Relaxed crystal structures

Ca(O2)2 (P42/mnm), relaxed in r2SCAN:
{"group": "P4_2/mnm", "cell": {"a": 5.979, "c": 4.204}, "sites": [["Ca", "2a", 0, 0, 0], ["O", "8j", 0.2699, 0.2699, 0.1579]]}

CaO6 (I41/amd), relaxed in r2SCAN:
{"group": "I4_1/amd", "origin": 2, "cell": {"a": 6.937, "c": 9.115}, "sites": [["Ca", "4a", 0, 0.75, 0.125], ["O", "8e", 0, 0.25, 0.2056], ["O", "16h", 0, 0.0931, 0.1206]]}

KCaO6(O2) (I-4c2), relaxed in r2SCAN:
{"group": "I-4c2", "cell": {"a": 8.727, "c": 9.006}, "sites": [["Ca", "4b", 0, 0, 0], ["K", "4c", 0, 0.5, 0.25], ["O", "8e", 0.0542, 0.0542, 0.25], ["O", "8h", 0.1987, 0.3013, 0], ["O", "16i", 0.0484, 0.273, -0.0179]]}

KCaO6(O2) (Iba2), relaxed in r2SCAN:
{"group": "Iba2", "cell": {"a": 7.927, "b": 9.253, "c": 9.147}, "sites": [["K", "4a", 0, 0, 0], ["Ca", "4b", 0, 0.5, 0.222], ["O", "8c", 0.0508, 0.4423, 0.4711], ["O", "8c", 0.0824, 0.2537, 0.172], ["O", "8c", 0.1805, 0.1916, 0.2722], ["O", "8c", 0.2036, 0.0486, 0.2465]]}

Mg(O2)2 (P42212), relaxed in r2SCAN:
{"group": "P4_22_12", "cell": {"a": 5.34, "c": 3.881}, "sites": [["Mg", "2a", 0, 0, 0], ["O", "8g", 0.2521, 0.3046, 0.1636]]}

KMgO6(O2) (I-4c2), relaxed in r2SCAN:
{"group": "I-4c2", "cell": {"a": 8.208, "c": 8.45}, "sites": [["Mg", "4b", 0, 0, 0], ["K", "4c", 0, 0.5, 0.25], ["O", "8e", 0.0578, 0.0578, 0.25], ["O", "8h", 0.221, 0.279, 0], ["O", "16i", 0.0613, 0.2504, -0.021]]}
